Relaxed structures from a DFT study of ScCp2 adsorbed on Al/Sc-terminated Al3Sc(111)

They can include metastable forms and reference structures, such as a clean host or a free molecule. Learned potentials proposed many of the starting structures, and made any amorphous part.

A slab (Al84C10H10Sc29), relaxed in rev-vdW-DF2 with the first 56 atoms held:
133
Lattice="15.3199 0 0 -7.66 13.2674 0 0 0 25" pbc="T T F"
Sc 0 0 6
Al 7.66 0 6
Al 2.736 0.948 6
Al 10.396 0.948 6
Sc 5.471 1.895 6
Al 13.131 1.895 6
Al 0.547 2.843 6
Al 8.207 2.843 6
Al 3.283 3.791 6
Sc 10.943 3.791 6
Al -1.641 4.738 6
Al 6.019 4.738 6
Sc 1.094 5.686 6
Al 8.754 5.686 6
Al -3.83 6.634 6
Al 3.83 6.634 6
Al -1.094 7.581 6
Sc 6.566 7.581 6
Al 1.641 8.529 6
Al 9.301 8.529 6
Sc -3.283 9.477 6
Al 4.377 9.477 6
Al -0.547 10.424 6
Al 7.113 10.424 6
Al -5.471 11.372 6
Sc 2.189 11.372 6
Al -2.736 12.32 6
Al 4.924 12.32 6
Al 6.019 0.316 8.364
Al 13.678 0.316 8.364
Al 1.094 1.264 8.364
Sc 8.754 1.264 8.364
Al 3.83 2.211 8.364
Al 11.49 2.211 8.364
Sc -1.094 3.159 8.364
Al 6.566 3.159 8.364
Al 1.641 4.107 8.364
Al 9.301 4.107 8.364
Sc 4.377 5.054 8.364
Al 12.037 5.054 8.364
Al -0.547 6.002 8.364
Al 7.113 6.002 8.364
Al 2.189 6.95 8.364
Sc 9.848 6.95 8.364
Al -2.736 7.897 8.364
Al 4.924 7.897 8.364
Sc 0 8.845 8.364
Al 7.66 8.845 8.364
Al -4.924 9.793 8.364
Al 2.736 9.793 8.364
Al -2.189 10.74 8.364
Sc 5.471 10.74 8.364
Al 0.547 11.688 8.364
Al 8.207 11.688 8.364
Sc -4.377 12.636 8.364
Al 3.283 12.636 8.364
Sc 12.04 0.638 10.722
Sc 2.188 2.527 10.727
Sc 7.664 4.416 10.727
Sc -2.187 6.325 10.72
Al 0.55 7.288 10.75
Sc 3.306 8.199 10.681
Sc 8.748 10.113 10.725
Sc -1.103 12.005 10.725
Al 4.35 0.613 10.779
Al -0.555 1.622 10.783
Al 7.15 1.575 10.774
Al 9.827 2.511 10.761
Al 4.912 3.506 10.775
Al 12.624 3.475 10.78
Al -0.005 4.41 10.79
Al 2.763 5.356 10.792
Al 10.384 5.404 10.775
Al 5.465 6.285 10.775
Al 8.243 7.259 10.776
Al -4.4 8.203 10.778
Al -1.6 9.162 10.777
Al 6.015 9.196 10.77
Al 1.117 10.131 10.808
Al -3.848 11.079 10.777
Al 3.817 11.062 10.835
Al 6.548 11.981 10.767
Al -5.984 12.949 10.781
Al 1.649 12.932 10.839
Al 1.746 8.5 13.026
Sc 0.008 0.011 13.068
Al 10.349 1.035 13.121
Sc 5.455 1.915 13.064
Sc 10.938 3.802 13.06
Sc 1.078 5.739 13.142
Al -1.132 7.582 13.129
Sc 6.581 7.58 13.065
Sc -3.279 9.483 13.089
Al 4.456 9.464 13.146
Al 5.008 12.285 13.124
Al 7.627 0.085 13.157
Al -1.645 4.703 13.208
Al 3.861 6.62 13.246
Al 11.453 6.644 13.24
Al -0.594 10.433 13.157
Al 2.734 0.942 13.268
Al 13.138 1.908 13.276
Al 8.204 2.838 13.268
Al 0.533 2.869 13.285
Al 3.281 3.824 13.285
Al 6.001 4.748 13.264
Al 8.762 5.706 13.264
Al 9.312 8.518 13.261
Al 7.109 10.431 13.264
Al -5.462 11.396 13.27
Al -2.763 12.344 13.271
Sc 2.157 11.36 13.719
Sc 0.321 8.704 15.364
H 0.633 5.47 15.731
H 11.153 0.221 15.78
C 2.916 12.567 15.814
H 4.508 10.99 15.897
C 3.454 11.255 15.882
C 1.503 12.474 15.916
H 8.465 0.038 15.961
H -1.867 6.461 15.983
C 2.377 10.345 16.061
C 1.167 11.103 16.082
C 0.354 6.38 16.275
H 2.522 9.285 16.285
C -0.971 6.871 16.444
H 0.157 10.786 16.38
C 1.218 7.161 17.085
H 2.293 7.017 17.181
C -0.919 7.965 17.343
C 0.436 8.142 17.746
H -1.771 8.555 17.679
H 0.804 8.893 18.442

A slab (Al84C10H10Sc29), relaxed in rev-vdW-DF2 with the first 56 atoms held:
133
Lattice="15.3199 0 0 -7.66 13.2674 0 0 0 25" pbc="T T F"
Sc 0 0 6
Al 7.66 0 6
Al 2.736 0.948 6
Al 10.396 0.948 6
Sc 5.471 1.895 6
Al 13.131 1.895 6
Al 0.547 2.843 6
Al 8.207 2.843 6
Al 3.283 3.791 6
Sc 10.943 3.791 6
Al -1.641 4.738 6
Al 6.019 4.738 6
Sc 1.094 5.686 6
Al 8.754 5.686 6
Al -3.83 6.634 6
Al 3.83 6.634 6
Al -1.094 7.581 6
Sc 6.566 7.581 6
Al 1.641 8.529 6
Al 9.301 8.529 6
Sc -3.283 9.477 6
Al 4.377 9.477 6
Al -0.547 10.424 6
Al 7.113 10.424 6
Al -5.471 11.372 6
Sc 2.189 11.372 6
Al -2.736 12.32 6
Al 4.924 12.32 6
Al 6.019 0.316 8.364
Al 13.678 0.316 8.364
Al 1.094 1.264 8.364
Sc 8.754 1.264 8.364
Al 3.83 2.211 8.364
Al 11.49 2.211 8.364
Sc -1.094 3.159 8.364
Al 6.566 3.159 8.364
Al 1.641 4.107 8.364
Al 9.301 4.107 8.364
Sc 4.377 5.054 8.364
Al 12.037 5.054 8.364
Al -0.547 6.002 8.364
Al 7.113 6.002 8.364
Al 2.189 6.95 8.364
Sc 9.848 6.95 8.364
Al -2.736 7.897 8.364
Al 4.924 7.897 8.364
Sc 0 8.845 8.364
Al 7.66 8.845 8.364
Al -4.924 9.793 8.364
Al 2.736 9.793 8.364
Al -2.189 10.74 8.364
Sc 5.471 10.74 8.364
Al 0.547 11.688 8.364
Al 8.207 11.688 8.364
Sc -4.377 12.636 8.364
Al 3.283 12.636 8.364
Sc 12.04 0.637 10.723
Sc 2.188 2.528 10.726
Sc 7.663 4.419 10.726
Sc -2.186 6.324 10.722
Sc 3.297 8.201 10.699
Sc 8.747 10.112 10.726
Sc -1.106 12.01 10.715
Al 4.349 0.615 10.777
Al -0.554 1.618 10.781
Al 7.15 1.577 10.773
Al 9.827 2.513 10.761
Al 4.913 3.506 10.774
Al 12.625 3.475 10.783
Al -0.009 4.405 10.784
Al 2.764 5.357 10.784
Al 10.385 5.403 10.774
Al 5.461 6.287 10.776
Al 0.547 7.295 10.758
Al 8.244 7.259 10.777
Al -4.399 8.204 10.778
Al -1.604 9.163 10.769
Al 6.012 9.195 10.77
Al 1.114 10.13 10.814
Al -3.85 11.079 10.777
Al 3.815 11.061 10.836
Al 6.549 11.98 10.764
Al -5.984 12.948 10.781
Al 1.648 12.934 10.835
Sc 0.01 0.008 13.066
Al 10.347 1.037 13.117
Sc 5.459 1.914 13.063
Sc 10.941 3.802 13.062
Sc 1.087 5.717 13.107
Al -1.115 7.575 13.133
Sc 6.582 7.579 13.065
Al 1.716 8.488 13.083
Sc -3.27 9.482 13.091
Al 4.459 9.463 13.147
Al -0.602 10.463 13.127
Al 5.014 12.285 13.119
Al 7.627 0.085 13.151
Al -1.636 4.707 13.231
Al 11.451 6.643 13.223
Al 2.736 0.94 13.268
Al 13.14 1.908 13.274
Al 8.205 2.841 13.268
Al 0.534 2.862 13.28
Al 3.287 3.818 13.275
Al 6.002 4.748 13.265
Al 8.763 5.707 13.264
Al 3.857 6.616 13.257
Al 9.315 8.519 13.264
Al 7.11 10.429 13.265
Al -5.459 11.393 13.273
Al -2.765 12.347 13.265
Sc 2.166 11.36 13.705
Sc 0.167 8.868 15.395
H 11.389 0.082 15.755
C 3.054 12.495 15.792
H 8.695 0.194 15.915
H -2.184 6.757 15.904
H 4.464 10.756 15.905
C 3.445 11.133 15.879
C 1.639 12.558 15.883
C 2.273 10.35 16.056
C 1.152 11.235 16.059
H 0.307 5.77 16.209
H 2.31 9.285 16.312
H 0.107 11.027 16.324
C -1.376 7.229 16.458
C -0.061 6.712 16.616
C -1.461 8.443 17.188
H -2.344 9.075 17.271
C 0.66 7.601 17.455
H 1.69 7.47 17.783
C -0.203 8.67 17.811
H 0.052 9.508 18.458

A slab (Al84C10H10Sc29), relaxed in rev-vdW-DF2 with the first 56 atoms held:
133
Lattice="15.3199 0 0 -7.66 13.2674 0 0 0 25" pbc="T T F"
Sc 0 0 6
Al 7.66 0 6
Al 2.736 0.948 6
Al 10.396 0.948 6
Sc 5.471 1.895 6
Al 13.131 1.895 6
Al 0.547 2.843 6
Al 8.207 2.843 6
Al 3.283 3.791 6
Sc 10.943 3.791 6
Al -1.641 4.738 6
Al 6.019 4.738 6
Sc 1.094 5.686 6
Al 8.754 5.686 6
Al -3.83 6.634 6
Al 3.83 6.634 6
Al -1.094 7.581 6
Sc 6.566 7.581 6
Al 1.641 8.529 6
Al 9.301 8.529 6
Sc -3.283 9.477 6
Al 4.377 9.477 6
Al -0.547 10.424 6
Al 7.113 10.424 6
Al -5.471 11.372 6
Sc 2.189 11.372 6
Al -2.736 12.32 6
Al 4.924 12.32 6
Al 6.019 0.316 8.364
Al 13.678 0.316 8.364
Al 1.094 1.264 8.364
Sc 8.754 1.264 8.364
Al 3.83 2.211 8.364
Al 11.49 2.211 8.364
Sc -1.094 3.159 8.364
Al 6.566 3.159 8.364
Al 1.641 4.107 8.364
Al 9.301 4.107 8.364
Sc 4.377 5.054 8.364
Al 12.037 5.054 8.364
Al -0.547 6.002 8.364
Al 7.113 6.002 8.364
Al 2.189 6.95 8.364
Sc 9.848 6.95 8.364
Al -2.736 7.897 8.364
Al 4.924 7.897 8.364
Sc 0 8.845 8.364
Al 7.66 8.845 8.364
Al -4.924 9.793 8.364
Al 2.736 9.793 8.364
Al -2.189 10.74 8.364
Sc 5.471 10.74 8.364
Al 0.547 11.688 8.364
Al 8.207 11.688 8.364
Sc -4.377 12.636 8.364
Al 3.283 12.636 8.364
Sc 12.035 0.635 10.714
Sc 2.194 2.527 10.736
Sc 7.661 4.426 10.727
Sc -2.187 6.32 10.723
Sc 3.287 8.214 10.724
Sc 8.764 10.114 10.739
Sc -1.082 12.004 10.702
Al 4.371 0.622 10.751
Al -0.546 1.589 10.787
Al 7.153 1.578 10.773
Al 9.826 2.509 10.778
Al 4.916 3.505 10.771
Al 12.622 3.473 10.776
Al -0.02 4.398 10.782
Al 2.77 5.367 10.781
Al 10.388 5.399 10.776
Al 5.454 6.299 10.779
Al 0.542 7.29 10.774
Al 8.244 7.263 10.782
Al -4.393 8.194 10.777
Al -1.603 9.153 10.776
Al 6.013 9.194 10.778
Al 1.08 10.084 10.779
Al 3.869 11.049 10.776
Al -3.832 11.076 10.76
Al 6.567 12.002 10.789
Al -5.967 12.945 10.846
Al 1.633 12.982 10.776
Sc 5.467 1.898 13.046
Sc 10.938 3.798 13.066
Sc 1.095 5.693 13.07
Sc 6.565 7.58 13.068
Sc -3.284 9.481 13.059
Sc 2.184 11.373 13.064
Al -2.765 12.331 13.102
Sc 0.011 0.003 13.189
Al 7.667 0.017 13.25
Al 13.127 1.952 13.184
Al 0.523 2.874 13.221
Al -0.542 10.413 13.244
Al 7.078 10.412 13.205
Al 4.899 12.277 13.173
Al 2.726 0.972 13.315
Al 10.379 0.956 13.256
Al 8.207 2.823 13.263
Al 3.299 3.81 13.26
Al -1.638 4.73 13.265
Al 6.002 4.74 13.26
Al 8.768 5.712 13.261
Al 3.836 6.613 13.259
Al 11.476 6.644 13.256
Al -1.08 7.607 13.258
Al 1.623 8.537 13.256
Al 9.312 8.514 13.265
Al 4.385 9.491 13.267
Al -5.474 11.364 13.357
H 14.19 0.108 15.032
H 5.051 0.87 15.73
H -2.824 11.452 15.757
C 14.913 0.021 15.868
Sc -5.597 13.017 16.165
H 7.172 11.096 16.315
H -0.029 2.172 16.357
C 4.489 0.283 16.453
C -3.274 12.137 16.473
C 7.437 12.103 16.635
C 0.018 1.127 16.658
C 3.812 0.79 17.593
C -4.013 11.77 17.627
C 0.503 0.624 17.879
H 3.718 1.84 17.864
H -4.256 10.753 17.931
C 8.016 12.47 17.865
C -4.338 12.953 18.331
H 0.906 1.218 18.695
H 8.289 11.79 18.668
H -4.887 13.006 19.267

A slab (Al84C10H10Sc29), relaxed in rev-vdW-DF2 with the first 56 atoms held:
133
Lattice="15.3199 0 0 -7.66 13.2674 0 0 0 25" pbc="T T F"
Sc 0 0 6
Al 7.66 0 6
Al 2.736 0.948 6
Al 10.396 0.948 6
Sc 5.471 1.895 6
Al 13.131 1.895 6
Al 0.547 2.843 6
Al 8.207 2.843 6
Al 3.283 3.791 6
Sc 10.943 3.791 6
Al -1.641 4.738 6
Al 6.019 4.738 6
Sc 1.094 5.686 6
Al 8.754 5.686 6
Al -3.83 6.634 6
Al 3.83 6.634 6
Al -1.094 7.581 6
Sc 6.566 7.581 6
Al 1.641 8.529 6
Al 9.301 8.529 6
Sc -3.283 9.477 6
Al 4.377 9.477 6
Al -0.547 10.424 6
Al 7.113 10.424 6
Al -5.471 11.372 6
Sc 2.189 11.372 6
Al -2.736 12.32 6
Al 4.924 12.32 6
Al 6.019 0.316 8.364
Al 13.678 0.316 8.364
Al 1.094 1.264 8.364
Sc 8.754 1.264 8.364
Al 3.83 2.211 8.364
Al 11.49 2.211 8.364
Sc -1.094 3.159 8.364
Al 6.566 3.159 8.364
Al 1.641 4.107 8.364
Al 9.301 4.107 8.364
Sc 4.377 5.054 8.364
Al 12.037 5.054 8.364
Al -0.547 6.002 8.364
Al 7.113 6.002 8.364
Al 2.189 6.95 8.364
Sc 9.848 6.95 8.364
Al -2.736 7.897 8.364
Al 4.924 7.897 8.364
Sc 0 8.845 8.364
Al 7.66 8.845 8.364
Al -4.924 9.793 8.364
Al 2.736 9.793 8.364
Al -2.189 10.74 8.364
Sc 5.471 10.74 8.364
Al 0.547 11.688 8.364
Al 8.207 11.688 8.364
Sc -4.377 12.636 8.364
Al 3.283 12.636 8.364
Sc 12.04 0.628 10.703
Sc 2.191 2.533 10.718
Sc 7.653 4.421 10.713
Sc -2.174 6.343 10.703
Sc 3.285 8.206 10.715
Sc 8.764 10.093 10.713
Sc -1.104 12.012 10.727
Al 4.342 0.607 10.783
Al -0.542 1.606 10.773
Al 7.143 1.571 10.773
Al 4.907 3.5 10.773
Al 12.559 3.502 10.817
Al -0.022 4.399 10.775
Al 2.771 5.367 10.776
Al 10.409 5.353 10.836
Al 5.448 6.292 10.774
Al 0.546 7.31 10.777
Al 8.243 7.255 10.758
Al -4.395 8.194 10.766
Al -1.601 9.171 10.782
Al 6.009 9.186 10.774
Al 1.085 10.101 10.793
Al 3.852 11.039 10.773
Al -3.846 11.089 10.778
Al 6.565 11.982 10.773
Al -6.008 12.948 10.812
Al 1.625 12.984 10.793
Al 9.864 2.546 10.854
Al 13.261 2.029 13.035
Sc 5.446 1.891 13.063
Al 8.145 2.779 13.144
Al -1.568 4.77 13.146
Sc 1.111 5.706 13.062
Al 8.739 5.765 13.119
Al -3.844 6.706 13.126
Sc 6.565 7.574 13.055
Sc -3.285 9.492 13.065
Sc 2.2 11.378 13.113
Al 4.935 12.186 13.112
Sc 15.252 0.011 13.163
Al 10.295 0.916 13.16
Al 4.384 9.453 13.246
Al 7.111 10.396 13.203
Al 7.638 0.005 13.273
Al 2.715 0.932 13.282
Al 0.58 2.878 13.268
Al 3.294 3.814 13.27
Al 6.008 4.735 13.275
Al 3.84 6.617 13.264
Al -1.079 7.611 13.267
Al 1.633 8.543 13.271
Al 9.311 8.513 13.259
Al -0.541 10.414 13.271
Al -5.485 11.39 13.275
Al -2.774 12.33 13.263
Sc 10.947 3.748 13.7
Sc 12.325 0.752 15.289
H 7.635 12.684 15.657
C 10.245 4.973 15.809
H 9.711 5.921 15.787
C 9.653 3.688 15.898
C 11.655 4.819 15.867
H -2.929 5.62 15.893
C 11.94 3.439 16.048
H 8.589 3.471 15.952
H 5.526 11.043 16.017
C 10.7 2.737 16.06
H 12.939 3.049 16.25
C 6.714 12.932 16.201
H 10.498 1.701 16.365
C 5.635 12.038 16.442
C 14.15 0.84 16.967
H -0.506 1.702 17.006
C 4.737 12.67 17.336
C 12.928 0.682 17.668
H 3.81 12.243 17.716
H 12.479 1.407 18.343
